Relaxed crystal structures

La2OsI2 (P-3m1), relaxed in r2SCAN+rVV10:
{"group": "P-3m1", "cell": {"a": 4.304, "c": 10.801}, "sites": [["La", "2d", "1/3", "2/3", 0.1421], ["Os", "1a", 0, 0, 0], ["I", "2d", "1/3", "2/3", 0.6579]]}

Zr2BI2 (P-3m1), relaxed in r2SCAN+rVV10:
{"group": "P-3m1", "cell": {"a": 3.695, "c": 10.182}, "sites": [["Zr", "2d", "1/3", "2/3", 0.1217], ["B", "1a", 0, 0, 0], ["I", "2d", "1/3", "2/3", 0.6742]]}

Zr2AsTe2 (P-3m1), relaxed in r2SCAN+rVV10:
{"group": "P-3m1", "cell": {"a": 3.898, "c": 10.115}, "sites": [["Zr", "2d", "1/3", "2/3", 0.1508], ["As", "1a", 0, 0, 0], ["Te", "2d", "1/3", "2/3", 0.6676]]}

Th2IrCl2 (P-3m1), relaxed in HSE06+D3:
{"group": "P-3m1", "cell": {"a": 4.056, "c": 9.45}, "sites": [["Th", "2d", "1/3", "2/3", 0.1687], ["Ir", "1a", 0, 0, 0], ["Cl", "2d", "1/3", "2/3", 0.6384]]}

Hf2BCl2 (P-3m1), relaxed in HSE06+D3:
{"group": "P-3m1", "cell": {"a": 3.431, "c": 8.823}, "sites": [["Hf", "2d", "1/3", "2/3", 0.1409], ["B", "1a", 0, 0, 0], ["Cl", "2d", "1/3", "2/3", 0.6638]]}
